Relaxed surfaces of W3C2Ir (P-6m2)

Miller indices refer to the conventional cell with roughly a = 2.9 Å, c = 10.0 Å. A slab's termination, or an adsorbate's site, needn't be the most stable one. Unless it was free, the lattice is the bulk crystal's, which may come from another functional.

A (0001) slab with Ir beyond the crystal's formula (C2Ir2W3), relaxed in r2SCAN:
7
Lattice="2.875 0 0 -1.4375 2.4898 0 0 0 24.7922" pbc="T T F"
Ir 0 1.66 7.513
W 0 0 9.566
C 0 1.66 10.97
W 0 0 12.396
C 0 1.66 13.822
W 0 0 15.226
Ir 0 1.66 17.279
